Relaxed structures from a DFT study of the etch step *MoOCl2 + *Cl → MoOCl3(g) (the Mo is an adatom, and takes Cl from the terrace) on Mo(110) with 3.6 Cl per nm² on its terrace

They can include metastable forms and reference structures, such as a clean host or a free molecule. Learned potentials proposed many of the starting structures, and made any amorphous part.

A slab (Cl6Mo65O), relaxed in r2SCAN+rVV10 with the first 32 atoms held:
72
Lattice="10.8912 0 0 -3.6304 10.2683 0 0 0 22.5" pbc="T T F"
Mo 0.908 1.284 6
Mo 3.63 1.284 6
Mo 6.353 1.284 6
Mo 9.076 1.284 6
Mo 0 3.851 6
Mo 2.723 3.851 6
Mo 5.446 3.851 6
Mo 8.168 3.851 6
Mo -0.908 6.418 6
Mo 1.815 6.418 6
Mo 4.538 6.418 6
Mo 7.261 6.418 6
Mo -1.815 8.985 6
Mo 0.908 8.985 6
Mo 3.63 8.985 6
Mo 6.353 8.985 6
Mo 0 0 8.223
Mo 2.723 0 8.223
Mo 5.446 0 8.223
Mo 8.168 0 8.223
Mo -0.908 2.567 8.223
Mo 1.815 2.567 8.223
Mo 4.538 2.567 8.223
Mo 7.261 2.567 8.223
Mo -1.815 5.134 8.223
Mo 0.908 5.134 8.223
Mo 3.63 5.134 8.223
Mo 6.353 5.134 8.223
Mo -2.723 7.701 8.223
Mo 0 7.701 8.223
Mo 2.723 7.701 8.223
Mo 5.446 7.701 8.223
Mo 0.916 1.246 10.433
Mo 6.361 1.294 10.403
Mo 9.055 1.311 10.439
Mo 2.708 3.855 10.441
Mo -0.903 6.412 10.441
Mo 1.822 6.404 10.449
Mo 4.572 6.431 10.439
Mo 7.282 6.416 10.427
Mo 3.64 1.28 10.473
Mo -0.025 3.852 10.464
Mo 5.451 3.861 10.46
Mo 8.156 3.872 10.468
Mo -1.801 8.98 10.481
Mo 0.895 8.982 10.453
Mo 3.63 8.993 10.45
Mo 6.356 8.989 10.469
Mo 10.806 0.082 12.548
Mo 5.517 7.654 12.539
Mo -0.873 2.52 12.635
Mo 4.554 2.461 12.642
Mo 7.207 2.537 12.583
Mo 1.728 2.579 12.572
Mo 3.623 5.124 12.62
Mo 8.981 5.192 12.596
Mo -2.659 7.686 12.631
Mo 0.092 7.746 12.575
Mo 2.767 7.713 12.605
Mo 1.826 10.241 12.552
Mo 4.486 10.246 12.639
Mo 6.279 5.118 12.691
Mo 0.901 5.174 12.727
Mo 2.723 0.021 12.863
O 3.111 1.956 14.034
Cl 8.658 3.487 14.505
Mo 2.463 3.919 14.462
Cl 4.314 8.543 14.545
Cl 0.67 9.287 14.592
Cl -2.655 9.381 14.557
Cl 4.938 4.907 14.905
Cl 0.827 5.457 15.27

A slab (Cl3Mo64), relaxed in r2SCAN+rVV10 with the first 32 atoms held:
67
Lattice="10.8912 0 0 -3.6304 10.2683 0 0 0 22.5" pbc="T T F"
Mo 0.908 1.284 6
Mo 3.63 1.284 6
Mo 6.353 1.284 6
Mo 9.076 1.284 6
Mo 0 3.851 6
Mo 2.723 3.851 6
Mo 5.446 3.851 6
Mo 8.168 3.851 6
Mo -0.908 6.418 6
Mo 1.815 6.418 6
Mo 4.538 6.418 6
Mo 7.261 6.418 6
Mo -1.815 8.985 6
Mo 0.908 8.985 6
Mo 3.63 8.985 6
Mo 6.353 8.985 6
Mo 0 0 8.223
Mo 2.723 0 8.223
Mo 5.446 0 8.223
Mo 8.168 0 8.223
Mo -0.908 2.567 8.223
Mo 1.815 2.567 8.223
Mo 4.538 2.567 8.223
Mo 7.261 2.567 8.223
Mo -1.815 5.134 8.223
Mo 0.908 5.134 8.223
Mo 3.63 5.134 8.223
Mo 6.353 5.134 8.223
Mo -2.723 7.701 8.223
Mo 0 7.701 8.223
Mo 2.723 7.701 8.223
Mo 5.446 7.701 8.223
Mo 6.355 1.294 10.412
Mo 9.068 1.295 10.447
Mo 2.72 3.841 10.446
Mo -0.915 6.418 10.427
Mo 7.265 6.404 10.443
Mo 3.63 8.992 10.447
Mo 0.92 1.273 10.459
Mo 3.644 1.278 10.457
Mo 5.443 3.847 10.46
Mo -0.013 3.852 10.464
Mo 8.169 3.85 10.465
Mo 1.818 6.413 10.455
Mo 4.537 6.421 10.454
Mo -1.805 8.984 10.493
Mo 0.902 8.992 10.464
Mo 6.368 8.984 10.453
Mo 10.796 0.055 12.602
Mo -0.832 2.518 12.625
Mo 1.829 2.561 12.578
Mo 4.547 2.573 12.583
Mo 7.229 2.586 12.599
Mo 0.918 5.145 12.577
Mo 3.622 5.112 12.595
Mo 6.295 5.17 12.583
Mo 9.026 5.18 12.619
Mo -2.685 7.649 12.633
Mo 0.086 7.636 12.588
Mo 2.779 7.667 12.602
Mo 5.431 7.707 12.569
Mo 4.531 10.249 12.566
Mo 1.834 10.26 12.574
Mo 2.702 0.02 12.716
Cl 8.724 3.461 14.513
Cl 0.605 9.257 14.523
Cl -2.638 9.325 14.553

A slab (Cl6Mo65O), relaxed in r2SCAN+rVV10 with the first 32 atoms held:
72
Lattice="10.8912 0 0 -3.6304 10.2683 0 0 0 22.5" pbc="T T F"
Mo 0.908 1.284 6
Mo 3.63 1.284 6
Mo 6.353 1.284 6
Mo 9.076 1.284 6
Mo 0 3.851 6
Mo 2.723 3.851 6
Mo 5.446 3.851 6
Mo 8.168 3.851 6
Mo -0.908 6.418 6
Mo 1.815 6.418 6
Mo 4.538 6.418 6
Mo 7.261 6.418 6
Mo -1.815 8.985 6
Mo 0.908 8.985 6
Mo 3.63 8.985 6
Mo 6.353 8.985 6
Mo 0 0 8.223
Mo 2.723 0 8.223
Mo 5.446 0 8.223
Mo 8.168 0 8.223
Mo -0.908 2.567 8.223
Mo 1.815 2.567 8.223
Mo 4.538 2.567 8.223
Mo 7.261 2.567 8.223
Mo -1.815 5.134 8.223
Mo 0.908 5.134 8.223
Mo 3.63 5.134 8.223
Mo 6.353 5.134 8.223
Mo -2.723 7.701 8.223
Mo 0 7.701 8.223
Mo 2.723 7.701 8.223
Mo 5.446 7.701 8.223
Mo 0.911 1.29 10.432
Mo 6.332 1.281 10.43
Mo 5.459 3.855 10.426
Mo -0.917 6.435 10.444
Mo 4.522 6.436 10.429
Mo -1.833 8.988 10.445
Mo 3.637 8.998 10.419
Mo 3.611 1.293 10.483
Mo 9.079 1.287 10.461
Mo -0.008 3.836 10.456
Mo 2.692 3.839 10.451
Mo 8.16 3.857 10.469
Mo 1.837 6.424 10.462
Mo 7.265 6.428 10.45
Mo 0.924 8.977 10.477
Mo 6.363 8.989 10.458
Mo 5.425 7.755 12.541
Mo -0.003 0.019 12.617
Mo 8.102 0.033 12.551
Mo 2.693 0.061 12.614
Mo -0.84 2.492 12.608
Mo 4.551 2.534 12.57
Mo 7.235 2.566 12.595
Mo 0.894 5.149 12.582
Mo 3.679 5.115 12.574
Mo 6.304 5.118 12.621
Mo 8.959 5.167 12.636
Mo -2.693 7.669 12.628
Mo -0.088 7.715 12.579
Mo 1.881 10.2 12.603
Mo 1.73 2.642 12.793
Mo 2.742 7.742 12.889
Cl 4.247 0.835 14.522
Cl 8.7 3.377 14.515
Cl 6.891 8.602 14.532
Mo 2.359 5.395 14.621
Cl -0.066 6.121 14.719
O 2.721 7.297 14.718
Cl 4.886 5.071 14.859
Cl 1.807 3.056 15.291

A slab (Cl6Mo65O), relaxed in r2SCAN+rVV10 with the first 32 atoms held:
72
Lattice="10.8912 0 0 -3.6304 10.2683 0 0 0 22.5" pbc="T T F"
Mo 0.908 1.284 6
Mo 3.63 1.284 6
Mo 6.353 1.284 6
Mo 9.076 1.284 6
Mo 0 3.851 6
Mo 2.723 3.851 6
Mo 5.446 3.851 6
Mo 8.168 3.851 6
Mo -0.908 6.418 6
Mo 1.815 6.418 6
Mo 4.538 6.418 6
Mo 7.261 6.418 6
Mo -1.815 8.985 6
Mo 0.908 8.985 6
Mo 3.63 8.985 6
Mo 6.353 8.985 6
Mo 0 0 8.223
Mo 2.723 0 8.223
Mo 5.446 0 8.223
Mo 8.168 0 8.223
Mo -0.908 2.567 8.223
Mo 1.815 2.567 8.223
Mo 4.538 2.567 8.223
Mo 7.261 2.567 8.223
Mo -1.815 5.134 8.223
Mo 0.908 5.134 8.223
Mo 3.63 5.134 8.223
Mo 6.353 5.134 8.223
Mo -2.723 7.701 8.223
Mo 0 7.701 8.223
Mo 2.723 7.701 8.223
Mo 5.446 7.701 8.223
Mo 6.362 1.294 10.448
Mo 5.473 3.843 10.442
Mo 8.175 3.833 10.447
Mo 0.002 3.854 10.403
Mo 4.544 6.444 10.449
Mo -1.808 8.955 10.444
Mo 0.906 9 10.43
Mo 3.642 8.982 10.411
Mo 6.359 8.99 10.442
Mo 0.906 1.273 10.468
Mo 3.634 1.281 10.459
Mo 9.072 1.283 10.452
Mo 2.694 3.848 10.466
Mo -0.884 6.392 10.494
Mo 1.808 6.399 10.47
Mo 7.26 6.419 10.481
Mo 8.212 0.001 12.549
Mo -0.876 2.608 12.611
Mo 1.711 2.603 12.585
Mo 7.23 2.582 12.623
Mo -1.73 5.109 12.618
Mo 3.69 5.135 12.551
Mo 6.385 5.06 12.58
Mo 2.724 7.749 12.561
Mo 8.087 7.736 12.606
Mo -3.569 10.226 12.561
Mo 1.819 10.246 12.583
Mo -0.898 10.266 12.607
Mo 4.603 2.473 12.656
Mo 5.455 7.725 12.734
Mo -0.019 7.769 12.65
Mo 0.988 5.077 12.982
Cl 2.972 1.643 14.519
Cl 8.579 1.63 14.514
Cl -1.556 6.808 14.526
Mo 3.144 6.438 14.596
Cl 4.809 4.496 14.723
Cl 1.698 8.561 14.735
O 1.477 5.385 14.753
Cl 5.158 7.742 15.223

A slab (Cl6Mo65O), relaxed in r2SCAN+rVV10 with the first 32 atoms held:
72
Lattice="10.8912 0 0 -3.6304 10.2683 0 0 0 22.5" pbc="T T F"
Mo 0.908 1.284 6
Mo 3.63 1.284 6
Mo 6.353 1.284 6
Mo 9.076 1.284 6
Mo 0 3.851 6
Mo 2.723 3.851 6
Mo 5.446 3.851 6
Mo 8.168 3.851 6
Mo -0.908 6.418 6
Mo 1.815 6.418 6
Mo 4.538 6.418 6
Mo 7.261 6.418 6
Mo -1.815 8.985 6
Mo 0.908 8.985 6
Mo 3.63 8.985 6
Mo 6.353 8.985 6
Mo 0 0 8.223
Mo 2.723 0 8.223
Mo 5.446 0 8.223
Mo 8.168 0 8.223
Mo -0.908 2.567 8.223
Mo 1.815 2.567 8.223
Mo 4.538 2.567 8.223
Mo 7.261 2.567 8.223
Mo -1.815 5.134 8.223
Mo 0.908 5.134 8.223
Mo 3.63 5.134 8.223
Mo 6.353 5.134 8.223
Mo -2.723 7.701 8.223
Mo 0 7.701 8.223
Mo 2.723 7.701 8.223
Mo 5.446 7.701 8.223
Mo 3.633 1.278 10.438
Mo 6.336 1.277 10.441
Mo -0.015 3.843 10.449
Mo 2.698 3.826 10.436
Mo 5.474 3.831 10.431
Mo 8.169 3.869 10.441
Mo 4.553 6.45 10.436
Mo 7.267 6.417 10.438
Mo -1.823 8.99 10.447
Mo 3.632 9.002 10.449
Mo 0.915 1.264 10.46
Mo 9.061 1.294 10.486
Mo -0.899 6.426 10.464
Mo 1.833 6.405 10.481
Mo 0.903 8.974 10.464
Mo 6.373 8.985 10.46
Mo 10.838 0.038 12.619
Mo 5.401 0.055 12.607
Mo -0.838 2.522 12.57
Mo 1.822 2.599 12.606
Mo 4.574 2.574 12.592
Mo 3.721 5.07 12.561
Mo 6.358 5.096 12.593
Mo 9.008 5.159 12.608
Mo -2.677 7.678 12.625
Mo -0.045 7.732 12.624
Mo 5.417 7.686 12.606
Mo -0.871 10.233 12.624
Mo 4.602 10.217 12.57
Mo 7.247 2.577 12.68
Mo 0.852 5.153 12.692
Mo 2.686 7.748 12.693
O 1.179 6.867 14.001
Cl 6.878 0.783 14.522
Cl 8.815 3.525 14.522
Mo 2.817 5.711 14.561
Cl -2.389 9.391 14.552
Cl 4.905 4.239 14.834
Cl 1.321 3.799 14.901
Cl 4.121 7.757 14.902
